Relaxed structures: Sn(100) on LiF(001) (rock salt structure)

The metal film is strained to fit the substrate, and the learned potential PET-MAD placed it. DFT then relaxed the substrate's upper half and the film's two nearest planes, with the rest of the film rigid.

The strained film alone (32 Sn atoms), relaxed in r2SCAN+rVV10:
32
Lattice="2.8095 5.619 0 -11.238 2.8095 0 0 0 31.2744" pbc="T T F"
Sn -4.196 1.295 16.847
Sn -4.495 7.135 16.849
Sn -0.998 1.527 16.874
Sn -9.127 4.109 16.852
Sn -2.799 4.11 16.887
Sn -5.915 4.328 16.869
Sn 0.426 4.326 16.851
Sn -7.701 6.916 16.89
Sn -1.018 1.37 19.828
Sn -4.176 1.459 19.811
Sn -5.931 4.187 19.817
Sn 0.396 4.181 19.804
Sn -9.095 4.266 19.808
Sn -2.765 4.264 19.832
Sn -4.518 6.99 19.814
Sn -7.679 7.077 19.833
Sn -0.841 1.759 22.831
Sn -9.269 3.866 22.831
Sn -2.948 3.866 22.831
Sn -5.758 4.568 22.831
Sn 0.564 4.568 22.831
Sn -7.864 6.676 22.831
Sn -1.543 6.676 22.831
Sn -4.353 7.378 22.831
Sn -1.192 1.056 25.765
Sn -4.001 1.759 25.765
Sn -6.109 3.866 25.765
Sn 0.213 3.866 25.765
Sn -8.918 4.568 25.765
Sn -2.597 4.568 25.765
Sn -4.704 6.676 25.765
Sn -7.513 7.378 25.765

The substrate's slab alone (45 F and 45 Li atoms), relaxed in r2SCAN+rVV10:
90
Lattice="2.8095 5.619 0 -11.238 2.8095 0 0 0 31.2744" pbc="T T F"
F -4.215 1.407 5.5
F -1.405 1.407 5.5
F -9.834 4.216 5.5
F -7.024 4.216 5.5
F -4.215 4.216 5.5
F -1.405 4.216 5.5
F 1.404 4.216 5.5
F -7.024 7.026 5.5
F -4.215 7.026 5.5
Li 0 0.003 5.559
Li -8.428 2.812 5.559
Li -5.619 2.812 5.559
Li -2.809 2.812 5.559
Li 0 2.812 5.559
Li -8.428 5.622 5.559
Li -5.619 5.622 5.559
Li -2.809 5.622 5.559
Li 0 5.622 5.559
F 0 0.002 7.512
Li -4.214 1.407 7.5
Li -1.404 1.407 7.5
F -8.428 2.812 7.512
F -5.619 2.811 7.512
F -2.809 2.812 7.512
F 0 2.812 7.512
Li -9.833 4.216 7.5
Li -7.023 4.216 7.5
Li -4.214 4.216 7.5
Li -1.404 4.216 7.5
Li 1.405 4.216 7.5
F -8.428 5.621 7.512
F -5.619 5.621 7.512
F -2.809 5.621 7.512
F 0 5.621 7.512
Li -7.023 7.026 7.5
Li -4.214 7.026 7.5
Li 0 0 9.497
F -4.214 1.405 9.497
F -1.405 1.405 9.497
Li -8.428 2.809 9.497
Li -5.619 2.809 9.497
Li -2.81 2.809 9.497
Li 0 2.81 9.497
F -9.833 4.214 9.497
F -7.024 4.214 9.497
F -4.214 4.214 9.497
F -1.405 4.214 9.497
F 1.405 4.214 9.497
Li -8.428 5.619 9.497
Li -5.619 5.619 9.497
Li -2.81 5.619 9.497
Li 0 5.619 9.497
F -7.024 7.024 9.497
F -4.214 7.024 9.497
Li -4.217 1.402 11.489
Li -1.407 1.402 11.489
F -8.431 2.807 11.477
F -5.622 2.807 11.477
F -2.812 2.807 11.477
F -0.003 2.807 11.477
Li -9.836 4.211 11.489
Li -7.027 4.211 11.489
Li -4.217 4.211 11.489
Li -1.407 4.211 11.489
Li 1.402 4.211 11.489
F -8.431 5.616 11.477
F -5.622 5.616 11.477
F -2.812 5.616 11.477
F -0.003 5.616 11.477
F 2.807 5.616 11.477
Li -7.027 7.021 11.489
Li -4.217 7.021 11.489
Li -8.433 2.808 13.426
Li -5.623 2.808 13.426
Li -2.814 2.808 13.426
Li -0.004 2.808 13.426
Li -8.433 5.617 13.426
Li -5.623 5.617 13.426
Li -2.814 5.617 13.426
Li -0.004 5.617 13.426
Li 2.805 5.617 13.426
F -4.216 1.398 13.485
F -1.407 1.398 13.485
F -9.835 4.208 13.485
F -7.026 4.208 13.485
F -4.216 4.208 13.485
F -1.407 4.208 13.485
F 1.403 4.208 13.485
F -7.026 7.017 13.485
F -4.216 7.017 13.485

The strained film alone (32 Sn atoms), relaxed in r2SCAN+rVV10:
32
Lattice="2.8095 5.619 0 -11.238 2.8095 0 0 0 31.2744" pbc="T T F"
Sn -4.186 1.266 15.677
Sn -0.978 1.49 15.681
Sn -9.103 4.075 15.677
Sn -2.781 4.075 15.677
Sn -5.895 4.3 15.681
Sn 0.427 4.3 15.681
Sn -7.698 6.885 15.677
Sn -4.49 7.109 15.681
Sn -1.02 1.295 18.615
Sn -4.151 1.454 18.613
Sn -5.936 4.105 18.615
Sn 0.385 4.105 18.615
Sn -9.068 4.263 18.613
Sn -2.746 4.263 18.613
Sn -4.532 6.914 18.615
Sn -7.663 7.073 18.613
Sn -0.827 1.726 21.625
Sn -9.255 3.833 21.625
Sn -2.934 3.833 21.625
Sn -5.744 4.536 21.625
Sn 0.578 4.536 21.625
Sn -7.851 6.643 21.625
Sn -1.529 6.643 21.625
Sn -4.339 7.345 21.625
Sn -1.178 1.024 24.559
Sn -3.988 1.726 24.559
Sn -6.095 3.833 24.559
Sn 0.227 3.833 24.559
Sn -8.904 4.536 24.559
Sn -2.583 4.536 24.559
Sn -4.69 6.643 24.559
Sn -7.5 7.345 24.559
